Relaxed structures: Pm-3m HoTl(110) on Im-3m Mo(110)

3 cells of HoTl(110) on 8 of Mo(110), with [1-11] along [001]; the film is strained by −2.5% and −2.5% in the plane and +2.8% along its normal. The learned potential PET-MAD placed the film on the substrate, for up to three pairs of terminations. DFT then relaxed up to 6 Å on each side of the interface, with the rest of the substrate held and the rest of the film rigid, and the same atoms of each slab alone.

The interface (15 Ho, 48 Mo and 15 Tl atoms), relaxed in r2SCAN+rVV10:
78
Lattice="3.6359 5.142 0 -7.2719 5.142 0 0 0 38.4" pbc="T T F"
Mo -1.819 1.288 6.852
Mo 0.908 1.288 6.852
Mo -5.455 3.859 6.852
Mo -2.728 3.859 6.852
Mo -0.001 3.859 6.852
Mo 2.726 3.859 6.852
Mo -3.637 6.43 6.852
Mo -0.91 6.43 6.852
Mo 0 0 8.973
Mo -3.636 2.571 8.973
Mo -0.909 2.571 8.973
Mo 1.818 2.571 8.973
Mo -4.545 5.142 8.973
Mo -1.818 5.142 8.973
Mo 0.909 5.142 8.973
Mo -2.727 7.713 8.973
Mo -1.818 1.286 11.198
Mo 0.909 1.286 11.198
Mo -5.454 3.857 11.198
Mo -2.727 3.857 11.198
Mo 0 3.857 11.198
Mo 2.727 3.857 11.198
Mo -3.636 6.428 11.198
Mo -0.909 6.428 11.198
Mo 0 0 13.422
Mo -3.635 2.574 13.422
Mo -0.908 2.57 13.418
Mo -4.54 5.149 13.418
Mo -1.816 5.142 13.422
Mo 0.909 5.142 13.426
Mo -5.451 7.715 13.423
Mo -2.721 7.719 13.425
Mo 0.912 1.289 15.641
Mo -5.45 3.857 15.649
Mo -2.724 3.86 15.628
Mo 0.003 3.866 15.648
Mo -3.624 6.437 15.633
Mo -0.906 6.431 15.646
Mo 1.815 6.426 15.632
Mo -4.541 9.002 15.641
Mo -3.584 2.542 17.824
Mo -0.945 2.559 17.842
Mo 1.814 2.572 17.815
Mo -7.264 5.146 17.819
Mo 0.864 5.104 17.835
Mo -4.496 5.175 17.841
Mo -1.856 5.183 17.829
Mo -2.665 7.77 17.837
Tl 0.386 3.261 20.319
Tl -5.83 4.499 20.322
Tl -0.906 6.448 20.307
Ho -2.725 3.876 20.384
Ho 2.251 5.812 20.387
Ho -4.057 7.095 20.385
Ho -0.231 4.782 23.044
Ho -1.475 8.15 23.043
Ho -6.31 6.464 23.068
Tl -2.059 2.217 23.234
Tl -3.299 5.571 23.229
Tl -4.493 9.031 23.188
Tl 0.448 3.067 25.86
Ho -2.582 3.924 25.86
Tl -5.612 4.78 25.86
Ho 2.266 5.638 25.86
Tl -0.764 6.495 25.86
Ho -3.794 7.351 25.86
Tl -1.972 2.211 28.627
Ho -0.158 4.78 28.586
Tl -3.184 5.639 28.627
Ho -6.218 6.494 28.586
Ho -1.37 8.208 28.586
Tl -4.396 9.067 28.627
Ho -2.58 3.907 31.386
Ho 2.268 5.621 31.386
Ho -3.792 7.335 31.386
Tl 0.447 3.05 31.465
Tl -5.613 4.764 31.465
Tl -0.765 6.478 31.465

The strained slab of Pm-3m HoTl(110) alone (15 Ho and 15 Tl atoms), relaxed in r2SCAN+rVV10:
30
Lattice="3.6359 5.142 0 -7.2719 5.142 0 0 0 25.6" pbc="T T F"
Tl 0.742 3.157 7.214
Tl -5.318 4.871 7.214
Tl -0.47 6.585 7.214
Ho -2.288 4.014 7.387
Ho 2.56 5.728 7.387
Ho -3.5 7.442 7.387
Tl -1.681 2.302 10.099
Ho 0.137 4.873 10.075
Tl -2.893 5.73 10.099
Ho -5.923 6.587 10.075
Ho -1.075 8.301 10.075
Tl -4.105 9.158 10.099
Tl 0.744 3.161 12.797
Ho -2.286 4.018 12.797
Tl -5.316 4.875 12.797
Ho 2.562 5.732 12.797
Tl -0.468 6.589 12.797
Ho -3.498 7.446 12.797
Ho 0.138 4.875 15.524
Ho -5.922 6.589 15.524
Ho -1.074 8.303 15.524
Tl -1.676 2.305 15.564
Tl -2.888 5.733 15.564
Tl -4.1 9.161 15.564
Ho -2.284 4.002 18.323
Ho 2.564 5.716 18.323
Ho -3.496 7.43 18.323
Tl 0.743 3.145 18.402
Tl -5.316 4.859 18.402
Tl -0.469 6.573 18.402
